Relaxed surfaces of TiWN2 (Pnma)

Miller indices refer to the conventional cell with roughly a = 5.4 Å, b = 2.9 Å, c = 10.1 Å. A slab's termination, or an adsorbate's site, needn't be the most stable one. Unless it was free, the lattice is the bulk crystal's, which may come from another functional.

A (101) slab (24 N, 12 Ti and 12 W atoms), relaxed in r2SCAN with the first 20 atoms held:
48
Lattice="2.9303 0 0 0 11.4261 0 0 0 29.5569" pbc="T T F"
N 0.733 2.509 11.926
Ti 0.733 7.308 12.146
Ti 2.198 4.118 12.636
N 2.198 8.917 12.855
N 2.198 0.529 13.399
N 2.198 6.265 13.386
Ti 0.733 10.346 13.589
W 0.733 1.945 13.936
N 0.733 3.948 14.233
W 2.198 8.066 14.692
W 0.733 5.938 14.865
N 2.198 10.056 15.324
W 2.198 0.632 15.621
Ti 2.198 3.658 15.968
N 0.733 2.048 16.158
N 0.733 7.739 16.171
N 0.733 5.087 16.702
Ti 0.733 9.885 16.921
Ti 2.198 6.696 17.411
N 2.198 0.068 17.63
Ti 0.733 5.067 7.793
N 2.198 6.49 8.061
N 2.198 3.8 8.564
N 2.198 9.405 8.585
Ti 0.733 7.775 8.902
W 0.733 10.772 9.238
N 0.733 1.292 9.566
W 0.733 3.181 9.981
W 2.198 5.508 9.994
N 2.198 7.497 10.574
W 2.198 9.496 10.866
Ti 2.198 1.062 11.217
N 0.733 5.167 11.421
N 0.733 10.897 11.372
N 2.198 8.837 18.136
N 2.198 3.106 18.185
Ti 0.733 1.516 18.34
W 0.733 4.507 18.691
N 0.733 6.506 18.983
W 0.733 8.495 19.563
W 2.198 10.823 19.576
N 2.198 1.285 19.991
W 2.198 3.232 20.319
Ti 2.198 6.228 20.655
N 0.733 4.599 20.972
N 0.733 10.204 20.993
N 0.733 7.514 21.496
Ti 2.198 8.937 21.764

A (114) slab (48 N, 24 Ti and 24 W atoms), relaxed in r2SCAN:
96
Lattice="6.1675 0 0 -0.5984 14.4041 0 0 0 26.5547" pbc="T T F"
N 3.825 7.187 7.685
W 3.885 9.228 7.824
N 2.932 10.912 7.989
Ti 4.277 5.35 8.42
Ti 4.462 12.325 8.507
N 4.315 3.377 8.604
N -0.097 13.615 8.551
W 1.635 12.376 8.685
N 3.208 13.804 8.708
N 5.375 9.506 8.854
W 2.008 0.575 9.052
Ti 5.362 0.71 9.241
N 0.824 2.158 9.169
W 2.665 7.448 9.325
N 5.719 5.632 9.596
N 2.816 5.429 9.714
Ti -0.123 7.76 9.727
Ti 2.921 3.286 9.887
W 5.846 3.527 10.079
N 1.479 8.947 10.114
Ti 3.003 10.261 10.154
W 0.1 10.478 10.377
N 4.53 11.862 10.404
N 3.072 1.252 10.511
N 1.775 11.806 10.624
W 0.066 13.093 10.697
N 3.78 7.842 10.826
W 1.123 5.528 10.96
Ti 3.011 13.529 10.986
N 5.459 0.157 11.158
N 4.176 3.768 11.435
Ti 4.328 5.882 11.407
N 1.426 3.54 11.535
Ti 1.256 1.489 11.641
N 0.087 7.123 11.751
W 4.44 1.71 11.962
Ti 1.927 8.229 11.998
W 4.879 8.663 12.266
N 3.156 10.026 12.296
N 1.107 13.856 12.277
N 0.4 9.959 12.441
W 4.84 11.269 12.441
N 2.45 6.06 12.533
W 5.899 3.773 12.754
Ti 1.61 11.747 12.887
N 3.494 12.775 13.001
Ti 2.952 4.112 13.213
N 0.01 1.738 13.302
N 2.774 1.955 13.253
Ti 5.401 13.985 13.341
N 4.859 5.322 13.554
Ti 0.576 6.349 13.668
W 2.454 14.323 13.8
N -0.264 12.037 14.022
W 3.513 6.828 14.113
N 1.786 8.137 14.113
N 1.08 4.241 14.278
N 5.197 8.07 14.259
W 3.475 9.434 14.289
W 4.512 1.982 14.593
Ti 0.259 9.868 14.557
N 2.099 10.973 14.804
Ti 1.529 2.203 14.914
N 1.358 0.152 15.019
Ti 4.025 12.215 15.148
N 4.177 14.328 15.12
N 3.493 3.535 15.397
Ti 5.343 4.568 15.568
W 1.063 12.568 15.595
N 4.574 10.255 15.729
W 2.12 5.003 15.858
N 0.412 6.291 15.931
N 5.88 2.44 16.044
N 3.824 6.235 16.151
W 2.086 7.618 16.177
Ti 5.351 7.836 16.401
N 0.707 9.15 16.441
W 3.106 0.166 16.475
Ti 6.031 0.406 16.668
Ti 2.309 10.336 16.828
N 5.537 12.668 16.84
N 2.635 12.465 16.959
W 5.689 10.649 17.23
Ti 3.59 2.982 17.314
N 1.96 1.535 17.385
W 0.776 3.118 17.502
N 2.978 8.59 17.701
N 5.146 4.292 17.847
W 0.551 5.721 17.87
N 4.637 0.315 17.95
N 2.284 4.481 18.003
Ti 3.892 5.772 18.048
Ti 4.077 12.746 18.134
N 5.421 7.184 18.566
W 4.469 8.868 18.731
N 4.529 10.91 18.87

A (013) slab (40 N, 20 Ti and 20 W atoms), relaxed in r2SCAN:
80
Lattice="5.4269 0 0 0 13.3561 0 0 0 25.5866" pbc="T T F"
N 4.183 3.363 7.742
W 3.419 5.226 7.68
N 3.958 10.041 7.742
W 4.721 11.904 7.68
N 4.898 6.295 7.88
N 3.242 12.973 7.88
Ti 5.085 1.635 8.227
Ti 3.055 8.313 8.227
N 2.072 6.445 8.273
N 0.642 13.123 8.273
N 1.238 2.555 8.869
Ti 0.201 4.423 8.85
N 1.475 9.233 8.869
Ti 2.512 11.101 8.85
W 2.202 0.642 9.244
W 0.511 7.32 9.244
W 3.103 3.133 9.568
W 5.038 9.811 9.568
N 4.205 1.363 9.933
N 3.935 8.041 9.933
Ti 2.976 6.09 10.264
Ti 5.164 12.768 10.264
N 4.756 4.059 10.569
N 3.384 10.738 10.569
N 2.026 4.346 10.798
N 0.687 11.024 10.798
N 1.197 0.556 11.147
Ti 0.726 2.622 11.105
N 1.517 7.234 11.147
Ti 1.988 9.3 11.105
W 0.443 5.454 11.596
W 2.271 12.132 11.596
W 3.181 1.213 11.751
W 4.959 7.891 11.751
N 3.883 6.12 12.173
N 4.258 12.798 12.173
Ti 3.391 4.04 12.306
Ti 4.749 10.718 12.306
N 4.737 2.275 12.715
N 3.404 8.953 12.715
N 2.023 2.474 12.872
N 0.69 9.152 12.872
Ti 0.678 0.71 13.281
Ti 2.036 7.388 13.281
N 1.544 5.308 13.414
N 1.169 11.986 13.414
W 0.468 3.537 13.836
W 2.246 10.215 13.836
W 4.984 5.974 13.99
W 3.156 12.652 13.99
N 3.91 4.193 14.439
N 4.23 10.871 14.439
Ti 3.439 2.127 14.482
Ti 4.701 8.805 14.482
N 4.74 0.403 14.788
N 3.401 7.081 14.788
N 2.043 0.69 15.018
N 0.671 7.368 15.018
Ti 2.451 5.338 15.322
Ti 0.263 12.016 15.322
N 1.492 3.386 15.654
N 1.222 10.064 15.654
W 0.389 1.616 16.018
W 2.324 8.295 16.018
W 4.915 4.107 16.342
W 3.225 10.786 16.342
Ti 2.915 0.326 16.737
N 3.951 2.194 16.717
Ti 5.226 7.004 16.737
N 4.189 8.872 16.717
N 3.355 4.983 17.313
N 4.785 11.661 17.313
Ti 2.371 3.115 17.36
Ti 0.342 9.793 17.36
N 0.529 5.132 17.707
N 2.185 11.81 17.707
N 1.469 1.386 17.844
N 1.244 8.064 17.844
W 2.007 6.202 17.907
W 0.706 12.88 17.907

A (111) slab (40 N, 20 Ti and 20 W atoms), relaxed in r2SCAN:
80
Lattice="6.1675 0 0 1.3923 10.3805 0 0 0 27.2331" pbc="T T F"
N 5.61 7.899 7.657
Ti 1.315 9.11 7.702
W 4.427 9.43 7.706
W 6.819 6.376 8.191
N 5.553 2.687 8.337
Ti 3.767 6.769 8.316
N 1.345 0.001 8.439
N 2.369 5.201 8.535
N 5.159 5.287 8.495
N 6.057 10.353 8.517
Ti 3.787 3.832 9.078
W 0.649 3.933 9.148
N 1.754 7.737 9.11
Ti 5.988 1.178 9.335
N 2.185 2.566 9.494
W 3.047 0.788 9.657
Ti 6.091 8.58 9.945
W 3.069 9.001 10.068
N 4.099 7.246 10.253
W 5.494 5.725 10.55
Ti 2.239 6.186 10.626
N 4.451 1.842 10.804
N 3.76 4.55 10.951
N 1.354 9.806 11.013
N 1.046 4.52 11.178
N 4.786 9.734 11.181
Ti 2.498 2.843 11.586
N 6.505 7.137 11.552
W 5.502 3.342 11.655
W 1.702 0.131 12.163
N 0.699 1.871 12.177
Ti 4.917 0.622 12.36
Ti 4.64 7.858 12.39
W 1.668 8.38 12.549
N 2.722 6.641 12.702
W 4.063 5.045 13.004
Ti 0.857 5.6 13.106
N 3.069 1.305 13.26
N 2.375 3.901 13.519
N 6.13 9.123 13.538
N 5.783 3.917 13.714
N 3.42 9.076 13.696
N 5.089 6.513 13.973
Ti 1.134 2.219 14.127
W 4.095 2.773 14.229
N 5.436 1.177 14.532
W 1.715 9.82 14.684
Ti 4.91 10.341 14.843
Ti 3.241 7.196 14.873
N 1.292 5.947 15.056
W 6.456 7.688 15.07
W 2.656 4.477 15.579
Ti 5.66 4.976 15.647
N 1.653 0.681 15.681
N 0.945 3.298 16.055
N 4.765 8.465 16.052
N 2.029 8.393 16.22
N 4.398 3.269 16.282
N 3.708 5.977 16.429
Ti 5.919 1.633 16.607
W 2.665 2.093 16.683
N 4.059 0.572 16.981
W 6.482 9.198 17.165
Ti 3.459 9.619 17.288
W 5.111 7.031 17.576
N 5.973 5.253 17.74
Ti 2.17 6.641 17.898
N 0.237 0.081 18.123
W 1.342 3.886 18.085
Ti 4.371 3.987 18.155
N 2.999 2.532 18.738
N 5.789 2.618 18.698
N 3.493 7.846 18.716
N 6.813 7.818 18.794
Ti 4.391 1.049 18.918
N 2.605 5.132 18.896
W 1.339 1.442 19.042
W 5.123 8.769 19.527
Ti 2.068 9.089 19.531
N 3.94 10.3 19.576

A (011) slab (32 N, 16 Ti and 16 W atoms), relaxed in r2SCAN:
64
Lattice="5.4269 0 0 0 10.4734 0 0 0 25.4369" pbc="T T F"
Ti 2.894 4.34 7.631
Ti 5.246 9.577 7.631
N 1.317 0.223 7.736
N 1.396 5.46 7.736
W 3.056 1.148 8.252
W 5.085 6.385 8.252
N 4.57 2.505 8.451
N 1.98 2.838 8.501
N 3.57 7.742 8.451
N 0.733 8.074 8.501
W 0.322 3.98 8.886
W 2.391 9.216 8.886
N 3.78 5.057 9.215
N 4.36 10.294 9.215
Ti 0.534 1.214 9.501
Ti 2.179 6.45 9.501
Ti 3.22 3.222 10.208
Ti 4.921 8.459 10.208
N 1.529 4.655 10.594
N 1.184 9.892 10.594
W 3.158 0.34 10.864
W 4.982 5.576 10.864
N 4.677 1.681 11.33
N 3.463 6.918 11.33
N 1.977 1.91 11.369
N 0.736 7.146 11.369
W 0.417 3.273 11.732
W 2.296 8.509 11.732
N 3.866 4.2 12.014
N 4.275 9.437 12.014
Ti 0.574 0.446 12.421
Ti 2.139 5.683 12.421
Ti 3.288 2.331 13.015
Ti 4.853 7.567 13.015
N 1.561 3.814 13.423
N 1.152 9.051 13.423
W 5.01 4.741 13.705
W 3.131 9.978 13.705
N 4.691 0.867 14.068
N 1.964 1.096 14.107
N 3.45 6.104 14.068
N 0.749 6.332 14.107
W 0.445 2.437 14.573
W 2.269 7.674 14.573
N 3.898 3.359 14.842
N 4.242 8.595 14.842
Ti 2.207 4.792 15.229
Ti 0.506 10.028 15.229
Ti 3.248 1.564 15.936
Ti 4.893 6.8 15.936
N 1.647 2.956 16.222
N 1.067 8.193 16.222
W 5.105 4.034 16.551
W 3.036 9.271 16.551
N 3.447 5.176 16.935
N 4.694 10.413 16.935
N 1.857 0.272 16.986
N 0.857 5.509 16.986
W 0.342 1.629 17.185
W 2.371 6.866 17.185
N 4.031 2.554 17.701
N 4.109 7.791 17.701
Ti 2.532 3.674 17.806
Ti 0.181 8.911 17.806

A (015) slab (56 N, 28 Ti and 28 W atoms), relaxed in r2SCAN:
112
Lattice="5.4269 0 0 0 17.77 0 0 0 26.3658" pbc="T T F"
Ti 1.042 5.121 7.474
N 0.862 16.081 7.502
N 1.811 6.813 7.552
Ti 0.059 0.082 7.798
N 4.565 1.941 7.862
N 3.603 11.123 7.984
N 4.712 5.709 8.127
N 3.526 14.687 8.243
W 3.951 3.761 8.255
W 4.29 12.84 8.369
N 1.608 0.703 8.592
W 2.551 16.51 8.597
W 0.338 7.702 8.671
N 1.127 9.496 8.689
N 2.015 4.388 8.981
Ti 3.035 6.476 9.019
N 0.759 13.266 9.004
Ti 5.401 15.287 8.951
Ti 0.804 2.551 9.105
Ti 1.845 11.324 9.119
N 3.817 8.26 9.327
W 4.663 10.154 9.377
N 4.564 17.17 9.387
W 3.413 1.165 9.46
W 0.289 5.154 10.141
W 2.453 14.005 10.066
N 1.372 7.036 10.282
N 1.471 15.949 10.262
N 3.185 10.604 10.648
N 4.952 1.723 10.673
Ti 1.854 9.1 10.741
Ti 0.854 0.195 10.796
Ti 3.058 3.902 10.754
N 0.571 10.908 10.84
N 2.126 2.008 10.863
Ti 5.146 12.833 10.862
N 3.8 5.821 10.99
N 4.415 14.731 11.033
W 4.863 7.601 11.098
W 3.376 16.476 11.076
N 1.439 4.741 11.934
N 1.322 13.626 11.948
W 0.481 2.885 11.958
W 2.262 11.749 11.97
Ti 3.453 1.333 12.306
N 3.348 8.4 12.276
Ti 4.739 10.205 12.312
N 4.851 17.284 12.285
Ti 1.966 6.766 12.398
Ti 0.786 15.645 12.403
N 0.627 8.56 12.473
N 2.13 17.419 12.452
N 3.896 3.383 12.664
W 4.924 5.236 12.689
N 4.264 12.252 12.676
W 3.253 14.108 12.667
W 0.539 0.467 13.698
N 1.551 2.323 13.689
W 2.211 9.339 13.676
N 1.182 11.192 13.702
N 3.341 6.015 13.893
N 4.844 14.925 13.914
Ti 4.68 7.809 13.967
Ti 3.499 16.7 13.963
Ti 2.026 4.37 14.054
N 0.635 6.174 14.09
Ti 0.74 13.242 14.059
N 2.137 15.061 14.081
N 4.036 0.949 14.417
W 4.975 2.825 14.396
N 4.153 9.834 14.431
W 3.194 11.69 14.408
W 2.15 6.974 15.268
W 0.662 15.869 15.29
N 1.702 17.613 15.333
N 1.086 8.754 15.376
Ti 2.433 1.742 15.503
N 3.285 3.667 15.526
N 4.839 12.566 15.503
Ti 4.568 5.475 15.625
Ti 0.344 10.673 15.611
Ti 3.568 14.379 15.57
N 0.472 3.97 15.718
N 2.238 12.852 15.692
N 4.085 7.539 16.084
N 4.184 16.396 16.104
W 3.002 9.421 16.225
W 5.166 0.569 16.3
W 0.7 13.41 16.905
W 1.95 4.42 16.988
N 1.104 6.315 17.039
N 1.851 15.175 16.979
Ti 4.558 3.251 17.247
Ti 0.322 8.099 17.347
Ti 3.517 12.024 17.261
N 3.472 1.309 17.362
N 4.728 10.187 17.385
Ti 2.688 17.058 17.415
N 3.841 5.079 17.677
W 3.052 6.873 17.695
N 4.321 13.871 17.773
W 5.264 15.835 17.769
W 1.577 1.735 17.997
W 1.238 10.814 18.111
N 0.813 17.657 18.123
N 1.999 8.866 18.239
N 0.889 3.452 18.382
N 1.851 12.633 18.503
Ti 2.773 14.493 18.567
N 4.525 7.761 18.814
Ti 3.755 9.454 18.892
N 3.576 16.263 18.864

A (012) slab (40 N, 20 Ti and 20 W atoms), relaxed in r2SCAN:
80
Lattice="5.4269 0 0 0 11.6384 0 0 0 27.6797" pbc="T T F"
N 3.414 9.094 7.592
W 4.808 7.883 7.681
Ti 5.225 10.905 7.693
N 1.312 0.373 8.074
N 3.944 6.116 8.074
N 0.762 9.182 8.063
W 3.045 1.173 8.79
W 2.35 10.271 8.757
Ti 3.005 4.518 8.926
Ti 2.509 7.385 8.921
N 4.598 2.478 9.329
N 1.46 5.574 9.342
N 1.977 2.754 9.442
N 4.317 11.224 9.379
W 5.01 6.334 9.914
Ti 0.543 1.029 9.972
W 0.378 3.851 10.147
Ti 5.201 9.385 10.084
N 3.822 4.727 10.675
N 3.385 7.381 10.719
N 1.231 10.608 10.667
N 0.71 7.696 10.896
Ti 3.259 2.687 11.145
W 3.168 11.403 11.122
W 2.302 8.932 11.408
Ti 2.043 6.023 11.514
N 4.71 0.944 11.881
N 1.522 4.012 11.934
N 4.295 9.769 11.905
N 2.007 1.181 12.017
W 4.961 4.793 12.428
Ti 4.81 7.691 12.456
W 0.431 2.39 12.707
Ti 0.621 11.14 12.694
N 3.859 3.201 13.191
N 3.442 6.037 13.203
N 1.184 9.103 13.214
N 0.729 6.212 13.288
Ti 3.302 1.17 13.667
W 3.178 9.889 13.653
Ti 2.125 4.566 14.012
W 2.249 7.485 14.027
N 4.698 11.163 14.391
N 1.568 2.535 14.488
N 4.243 8.272 14.465
N 1.984 11.337 14.477
W 4.996 3.347 14.973
Ti 4.806 6.234 14.985
Ti 0.617 9.684 15.224
W 0.465 0.943 15.251
N 3.905 1.725 15.746
N 3.42 4.555 15.663
N 0.717 4.793 15.799
N 1.131 7.605 15.774
Ti 3.384 11.352 16.166
W 3.125 8.442 16.272
Ti 2.168 3.049 16.535
W 2.259 5.971 16.558
N 4.717 9.678 16.784
N 1.605 1.009 17.005
N 4.196 6.766 17.012
N 2.041 9.994 16.961
W 5.049 1.885 17.533
Ti 0.226 7.989 17.596
Ti 4.884 4.707 17.707
W 0.417 11.041 17.766
N 3.45 2.982 18.238
N 3.967 0.162 18.337
N 1.11 6.15 18.301
N 0.829 3.258 18.351
Ti 2.422 1.218 18.754
Ti 2.917 9.99 18.759
W 2.382 4.563 18.889
W 3.077 7.103 18.923
N 4.115 5.363 19.606
N 4.665 8.193 19.617
N 1.483 11.258 19.605
Ti 0.202 6.47 19.986
W 0.618 9.492 19.998
N 2.013 8.28 20.088

A (100) slab (16 N, 8 Ti and 8 W atoms), relaxed in r2SCAN:
32
Lattice="2.9303 0 0 0 10.0551 0 0 0 27.2233" pbc="T T F"
Ti 0.733 8.449 7.869
N 2.198 9.988 8.012
N 2.198 7.361 8.803
W 0.733 0.982 9.207
W 2.198 9.109 10.053
Ti 0.733 6.613 10.163
N 0.733 2.543 10.35
N 2.198 5.152 10.624
N 0.733 0.1 11.109
W 0.733 4.033 11.618
N 2.198 7.694 11.565
Ti 2.198 1.529 11.719
W 2.198 5.973 12.678
N 0.733 2.463 13.006
Ti 0.733 8.46 12.962
N 2.198 10.042 13.42
N 0.733 5.015 13.804
N 2.198 7.49 14.218
Ti 2.198 3.432 14.262
W 0.733 0.945 14.545
Ti 0.733 6.556 15.505
W 2.198 9.06 15.605
N 0.733 2.666 15.658
N 2.198 5.128 16.114
N 0.733 0.124 16.6
N 2.198 7.57 16.873
Ti 2.198 1.586 17.06
W 0.733 4.081 17.171
W 2.198 6.009 18.017
N 0.733 2.334 18.42
N 0.733 4.961 19.211
Ti 2.198 3.422 19.355

A (110) slab (32 N, 16 Ti and 16 W atoms), relaxed in r2SCAN:
64
Lattice="6.1675 0 0 0 10.0551 0 0 0 25.5687" pbc="T T F"
N 4.951 7.326 7.053
Ti 0.177 8.716 7.648
W 3.48 8.619 7.783
N 1.767 9.808 8.004
N 4.962 9.99 8.216
N 1.843 2.389 8.551
W 5.175 6.327 8.653
W 3.196 0.978 9.034
Ti 2.247 6.463 9.022
Ti 0.138 1.235 9.064
N 0.341 7.67 9.341
N 3.667 5.043 9.403
N 0.721 5.105 9.428
N 4.696 2.313 9.693
Ti 2.092 3.659 9.863
W 1.804 9.041 10.012
Ti 4.785 8.725 10.062
W 5.368 4.101 10.328
N 0.093 0.093 10.719
N 2.507 7.33 10.781
N 3.494 0.016 10.914
N 0.702 2.758 11.153
W 3.969 6.048 11.31
Ti 0.669 6.578 11.307
W 1.814 1.08 11.64
Ti 5.009 1.646 11.678
N 5.052 7.668 11.913
N 2.324 5.001 12.095
N 5.742 5.027 12.198
N 3.213 2.36 12.423
Ti 3.258 8.658 12.611
W 0.33 9.128 12.572
Ti 1.12 3.63 12.958
W 4.048 4.1 12.996
N 1.166 7.387 13.145
N 4.804 0 13.371
N 2.054 10.028 13.473
N 5.493 2.64 13.655
W 2.565 6.108 13.929
Ti 5.536 6.673 13.891
W 0.41 1.02 14.258
Ti 3.709 1.551 14.262
N 3.676 7.785 14.416
N 0.884 5.043 14.655
N 1.871 2.302 14.788
N 4.285 5.121 14.85
W 5.178 9.129 15.241
Ti 5.761 3.698 15.507
W 2.574 4.013 15.556
Ti 2.286 8.686 15.706
N 5.849 7.34 15.875
N 3.657 0.077 16.14
N 0.711 0.016 16.166
N 4.037 2.642 16.228
Ti 2.132 1.436 16.546
W 1.183 6.006 16.534
Ti 4.241 6.263 16.505
W 5.371 1.3 16.916
N 2.535 7.416 17.018
N 5.584 4.963 17.352
N 2.611 4.78 17.565
W 0.898 3.592 17.786
Ti 4.201 3.688 17.92
N 5.594 2.299 18.516

A (103) slab (32 N, 16 Ti and 16 W atoms), relaxed in r2SCAN:
64
Lattice="2.9303 0 0 0 19.1354 0 0 0 25.4098" pbc="T T F"
N 2.198 10.144 7.547
W 0.733 16.987 7.456
N 2.198 5.721 7.639
N 2.198 15.537 7.588
W 2.198 8.211 7.833
N 0.733 2.091 8.153
Ti 2.198 3.673 8.25
Ti 2.198 0.632 8.568
Ti 0.733 11.033 8.56
N 2.198 12.733 8.551
Ti 0.733 14.258 8.619
W 0.733 6.326 8.899
N 0.733 18.264 9.072
N 0.733 8.466 9.205
W 2.198 16.782 9.509
N 0.733 4.359 9.615
N 2.198 14.884 10.249
W 0.733 2.464 10.304
N 2.198 10.61 10.3
N 2.198 0.942 10.607
W 2.198 12.807 10.618
Ti 2.198 8.33 10.741
N 0.733 6.566 10.954
Ti 2.198 4.961 11.13
N 2.198 17.245 11.584
W 0.733 11.047 11.747
Ti 0.733 15.495 11.715
Ti 0.733 18.792 11.657
N 0.733 3.606 12.141
N 0.733 13.206 12.085
N 0.733 8.992 12.168
W 2.198 2.107 12.485
W 0.733 7.127 12.925
N 2.198 0.242 13.242
N 2.198 5.629 13.269
N 2.198 15.163 13.325
Ti 2.198 12.875 13.695
W 2.198 17.323 13.663
Ti 2.198 9.577 13.752
N 0.733 11.125 13.825
Ti 0.733 4.274 14.28
N 2.198 2.668 14.455
Ti 0.733 0.905 14.669
N 0.733 8.292 14.803
W 0.733 15.562 14.791
W 2.198 6.771 15.106
N 0.733 17.76 15.11
N 0.733 13.485 15.16
N 2.198 4.875 15.795
W 0.733 11.588 15.901
N 2.198 0.768 16.205
N 2.198 10.106 16.338
W 2.198 2.908 16.51
Ti 0.733 8.602 16.841
Ti 2.198 14.112 16.791
Ti 2.198 17.337 16.85
N 0.733 15.637 16.858
Ti 0.733 5.561 17.16
N 2.198 7.144 17.257
W 0.733 1.024 17.577
N 0.733 3.513 17.771
N 0.733 12.833 17.822
N 0.733 18.226 17.863
W 2.198 11.383 17.954

A (112) slab (40 N, 20 Ti and 20 W atoms), relaxed in r2SCAN with the first 29 atoms held:
80
Lattice="6.1675 0 0 2.7845 11.3004 0 0 0 25.617" pbc="T T F"
N 6.522 6.274 10.917
Ti 5.043 8.002 10.906
W 5.838 10.818 10.961
W 4.506 1.659 11.069
Ti 5.301 4.475 11.124
N 3.822 6.203 11.113
N 3.439 3.365 11.296
W 2.118 4.981 11.324
Ti 1.521 2.117 11.364
N 3.126 8.675 11.959
N 1.35 0.059 12.076
N 7.602 11.242 12.249
N 5.826 2.625 12.366
W 6.834 6.319 13
N 5.513 7.936 13.028
Ti 7.431 9.183 12.96
N 5.13 5.098 13.211
Ti 3.651 6.826 13.2
W 4.446 9.641 13.255
W 3.114 0.483 13.363
Ti 3.909 3.298 13.418
N 2.43 5.026 13.407
N 2.046 2.188 13.591
W 6.893 3.805 13.618
Ti 6.296 0.941 13.658
N 7.901 7.499 14.253
N 2.742 10.182 14.37
N 6.21 10.065 14.543
N 4.434 1.448 14.66
N 1.171 2.143 7.693
N 4.213 2.383 7.709
N 5.806 10.794 7.673
N 2.266 4.978 7.927
Ti 1.461 0.317 8.44
Ti 2.582 3.137 8.446
N 8.477 10.385 8.43
W 4.391 0.568 8.645
N 7.855 7.547 8.621
W 3.379 8.655 8.633
N 5.093 7.501 8.728
Ti 6.383 9.079 8.711
W 5.81 2.784 8.755
Ti 6.777 5.72 8.918
N 5.037 4.684 9.012
W 3.47 6.053 8.976
N 2.726 1.235 9.795
N 4.519 9.784 9.783
N 6.227 1.19 10.018
N 1.005 3.784 10.105
W 2.097 7.522 10.692
Ti 2.673 10.473 10.674
N 6.897 9.1 10.764
Ti 5.986 8.013 15.24
W 5.473 5.157 15.322
N 4.1 6.746 15.326
Ti 2.301 5.609 15.489
N 3.727 3.955 15.565
W 3.028 8.467 15.551
W 4.504 10.637 15.641
Ti 2.526 2.153 15.751
N 1.028 3.85 15.754
N 0.677 1.068 15.916
W 5.47 2.625 15.892
Ti 7.664 10.964 15.934
N 6.464 6.454 16.527
N 7.49 9.021 16.688
N 3.062 0.269 16.892
N 4.764 8.876 16.859
Ti 4.499 6.795 17.407
W 3.989 3.975 17.568
Ti 1.076 4.115 17.719
W 7.817 7.281 17.721
N 2.72 5.602 17.782
Ti 0.925 1.141 17.912
W 3.047 9.531 17.904
N 2.387 2.653 18.024
Ti 6.07 9.863 18.016
W 4.155 1.392 18.074
N 5.71 2.769 18.064
N 8.136 11.139 18.339

A (112) slab (40 N, 20 Ti and 20 W atoms), relaxed in r2SCAN:
80
Lattice="6.1675 0 0 2.7845 11.3004 0 0 0 26.0386" pbc="T T F"
N 5.971 1.078 7.436
N 6.875 3.846 7.624
N 6.964 9.174 8.074
N 3.692 6.288 8.299
N 6.512 6.392 8.291
W 2.006 7.562 8.276
Ti 2.722 10.625 8.269
Ti 1.129 2.141 8.37
W 4.431 1.688 8.515
Ti 5.158 4.887 8.502
Ti 5.112 7.932 8.453
W 5.838 10.755 8.489
N 3.499 3.395 8.557
W 2.01 4.889 8.624
N 3.164 8.647 9.408
N 1.354 0.089 9.525
N 7.574 11.257 9.676
N 5.844 2.446 9.855
W 6.883 6.345 10.393
N 5.498 7.909 10.438
Ti 7.45 9.286 10.422
N 5.152 5.102 10.515
Ti 3.632 6.785 10.569
N 2.435 5.022 10.75
W 4.43 9.635 10.687
W 3.104 0.535 10.799
Ti 3.875 3.34 10.777
W 6.887 3.776 10.975
Ti 6.375 0.94 11.118
N 2.098 2.231 11.177
N 7.888 7.524 11.672
N 2.736 10.199 11.795
N 6.193 10.089 11.949
N 4.474 1.402 12.124
W 5.444 5.131 12.659
N 4.09 6.74 12.704
Ti 6.027 7.983 12.661
N 3.777 3.893 12.929
Ti 2.238 5.638 12.874
W 3.048 8.459 12.947
N 0.999 3.877 13.11
W 4.512 10.612 13.091
Ti 2.537 2.133 13.164
N 0.685 1.03 13.335
W 5.498 2.639 13.38
Ti 7.701 11.088 13.377
N 6.468 6.368 13.915
N 7.534 8.982 14.09
N 4.824 8.872 14.244
N 3.054 0.246 14.367
N 2.677 5.539 14.862
Ti 4.567 6.83 14.92
W 4.056 3.994 15.064
W 7.839 7.235 15.239
N 2.34 2.748 15.289
Ti 7.068 4.43 15.261
W 3.13 9.436 15.352
Ti 1.143 0.985 15.47
N 5.791 2.669 15.524
W 4.06 1.426 15.645
Ti 6.277 9.785 15.616
N 8.23 11.161 15.6
N 5.099 5.325 16.184
N 6.153 7.814 16.363
N 3.421 7.681 16.514
N 4.396 10.423 16.63
W 2.766 2.881 17.415
Ti 5.785 2.883 17.537
N 1.277 4.376 17.481
W 6.512 6.082 17.524
W 7.889 8.316 17.55
Ti 8.615 11.139 17.585
N 4.431 1.379 17.748
N 1.083 1.482 17.74
Ti 3.646 5.629 17.669
W 2.77 0.208 17.762
Ti 4.838 8.446 17.77
N 6.763 9.897 17.965
N 4.067 3.924 18.414
N 4.972 6.692 18.602
